Relaxed crystal structures

TiSi5O12 (I222), relaxed in r2SCAN:
{"group": "I222", "cell": {"a": 9.209, "b": 4.843, "c": 10.957}, "sites": [["Ti", "2a", 0, 0, 0], ["Si", "2b", 0.5, 0, 0], ["Si", "8k", 0.2577, 0.2703, 0.1679], ["O", "8k", 0.1134, 0.2204, 0.089], ["O", "8k", 0.3999, 0.192, 0.088], ["O", "8k", 0.2428, 0.0926, 0.2932]]}

TiSi5O12 (I222), relaxed in r2SCAN:
{"group": "I222", "cell": {"a": 9.298, "b": 5.125, "c": 11.118}, "sites": [["Ti", "2a", 0, 0, 0], ["Si", "2b", 0.5, 0, 0], ["Si", "8k", 0.2559, 0.1623, 0.1685], ["O", "8k", 0.1149, 0.2122, 0.0868], ["O", "8k", 0.3994, 0.1798, 0.0858], ["O", "8k", 0.2609, 0.3727, 0.2754]]}

Ba2TiO4 (Fddd), relaxed in r2SCAN:
{"group": "Fddd", "origin": 2, "cell": {"a": 6.946, "b": 13.929, "c": 10.964}, "sites": [["Ba", "16g", 0.125, 0.125, 0.4413], ["Ti", "8a", 0.125, 0.125, 0.125], ["O", "32h", 0.9735, 0.0564, 0.2294]]}

BaCaTiO4 (Cmcm), relaxed in r2SCAN:
{"group": "Cmcm", "cell": {"a": 5.991, "b": 9.989, "c": 7.542}, "sites": [["Ca", "4a", 0, 0, 0], ["Ba", "4c", 0, 0.6816, 0.25], ["Ti", "4c", 0, 0.338, 0.25], ["O", "8f", 0, 0.2246, 0.0656], ["O", "8g", 0.2455, 0.4492, 0.25]]}

Ba2TiO4 (Ama2), relaxed in r2SCAN:
{"group": "Ama2", "cell": {"a": 8.249, "b": 9.995, "c": 6.227}, "sites": [["Ba", "4a", 0, 0, 0.0061], ["Ba", "4b", 0.25, 0.1681, 0.5], ["Ti", "4b", 0.25, 0.3092, 0.0089], ["O", "8c", 0.0746, 0.3199, 0.1837], ["O", "4b", 0.25, 0.4294, 0.7833], ["O", "4b", 0.25, 0.1408, 0.9015]]}

Ba4TiSiO8 (F222), relaxed in r2SCAN:
{"group": "F222", "cell": {"a": 6.685, "b": 41.222, "c": 10.478}, "sites": [["Ti", "4a", 0, 0, 0], ["Si", "4c", 0.25, 0.25, 0.25], ["Ba", "8g", 0, 0, 0.3186], ["Ba", "8h", 0.25, 0.25, 0.9336], ["O", "16k", 0.8383, 0.9787, 0.1109], ["O", "16k", 0.4014, 0.2691, 0.1502]]}
